Relaxed structures: P-3m1 SnS2(0001) on P63/mmc MoSe2(0001)

3 cells of SnS2(0001) on 4 of MoSe2(0001), with [01-10] along [11-20]; the film is strained by +4.3% and +4.3% in the plane and −3.9% along its normal. The learned potential PET-MAD placed the film on the substrate, for up to three pairs of terminations. DFT then relaxed up to 6 Å on each side of the interface, with the rest of the substrate held and the rest of the film rigid, and the same atoms of each slab alone.

The interface (16 Mo, 24 S, 32 Se and 12 Sn atoms), relaxed in r2SCAN+rVV10:
84
Lattice="6.6199 0 0 -3.31 5.733 0 0 0 60.48" pbc="T T F"
Se 1.66 0.955 7.09
Se 4.97 0.955 7.09
Se 0.005 3.822 7.09
Se 3.315 3.822 7.09
Mo 0.003 1.91 8.745
Mo 3.313 1.91 8.745
Mo -1.652 4.777 8.745
Mo 1.658 4.777 8.745
Se 1.657 0.954 10.394
Se 4.967 0.954 10.394
Se 0.002 3.821 10.394
Se 3.312 3.821 10.394
Se 0 1.911 13.679
Se 3.31 1.911 13.679
Se -1.655 4.777 13.679
Se 1.655 4.777 13.679
Mo 1.655 0.956 15.338
Mo 4.965 0.956 15.338
Mo 0 3.822 15.338
Mo 3.31 3.822 15.338
Se 0 1.911 16.997
Se 3.31 1.911 16.997
Se -1.655 4.777 16.997
Se 1.655 4.777 16.997
Se 1.655 0.956 20.242
Se 4.965 0.956 20.242
Se 0 3.822 20.242
Se 3.31 3.822 20.242
Mo 0 1.911 21.901
Mo 3.31 1.911 21.901
Mo -1.655 4.777 21.901
Mo 1.655 4.777 21.901
Se 1.655 0.956 23.56
Se 4.965 0.956 23.56
Se 0 3.822 23.56
Se 3.31 3.822 23.56
Se 0.014 1.909 26.787
Se 3.32 1.911 26.788
Se -1.65 4.773 26.787
Se 1.662 4.78 26.787
Mo 1.669 0.95 28.442
Mo 4.975 0.959 28.442
Mo 0.008 3.822 28.441
Mo 3.313 3.821 28.444
Se 0.021 1.909 30.088
Se 3.321 1.911 30.104
Se -1.653 4.769 30.098
Se 1.657 4.785 30.097
S 2.548 0.055 33.495
S -0.789 1.955 33.507
S 2.548 3.853 33.495
Sn 0.333 0.04 34.904
Sn 3.642 1.955 34.92
Sn 0.333 3.867 34.903
S 4.75 0.034 36.315
S 1.429 1.953 36.312
S -1.869 3.874 36.317
S 2.548 0.042 39.199
S -0.762 1.953 39.199
S 2.548 3.864 39.199
Sn 0.341 0.042 40.605
Sn 3.651 1.953 40.605
Sn 0.341 3.864 40.605
S 4.754 0.042 42.012
S 1.444 1.953 42.012
S -1.866 3.864 42.012
S 2.548 0.042 44.895
S -0.762 1.953 44.895
S 2.548 3.864 44.895
Sn 0.341 0.042 46.302
Sn 3.651 1.953 46.302
Sn 0.341 3.864 46.302
S 4.754 0.042 47.708
S 1.444 1.953 47.708
S -1.866 3.864 47.708
S 2.547 0.045 50.599
S -0.763 1.956 50.599
S 2.547 3.867 50.599
Sn 0.34 0.045 52.008
Sn 3.65 1.956 52.008
Sn 0.34 3.867 52.008
S 4.751 0.046 53.415
S 1.442 1.957 53.415
S -1.869 3.868 53.415

The strained slab of P-3m1 SnS2(0001) alone (24 S and 12 Sn atoms), relaxed in r2SCAN+rVV10:
36
Lattice="6.6199 0 0 -3.31 5.733 0 0 0 33.6" pbc="T T F"
S 2.552 0.045 6.838
S -0.759 1.956 6.838
S 2.552 3.866 6.838
Sn 0.345 0.044 8.243
Sn 3.655 1.955 8.244
Sn 0.345 3.866 8.243
S 4.758 0.043 9.652
S 1.448 1.954 9.652
S -1.861 3.866 9.652
S 2.552 0.04 12.546
S -0.758 1.951 12.546
S 2.552 3.862 12.546
Sn 0.346 0.04 13.952
Sn 3.656 1.951 13.952
Sn 0.346 3.862 13.952
S 4.759 0.04 15.359
S 1.449 1.951 15.359
S -1.861 3.862 15.359
S 2.552 0.04 18.242
S -0.758 1.951 18.242
S 2.552 3.862 18.242
Sn 0.346 0.04 19.649
Sn 3.656 1.951 19.649
Sn 0.346 3.862 19.649
S 4.759 0.04 21.055
S 1.449 1.951 21.055
S -1.861 3.862 21.055
S 2.552 0.043 23.946
S -0.758 1.954 23.946
S 2.552 3.865 23.946
Sn 0.345 0.043 25.355
Sn 3.655 1.954 25.355
Sn 0.345 3.865 25.355
S 4.756 0.044 26.762
S 1.446 1.955 26.762
S -1.864 3.866 26.762
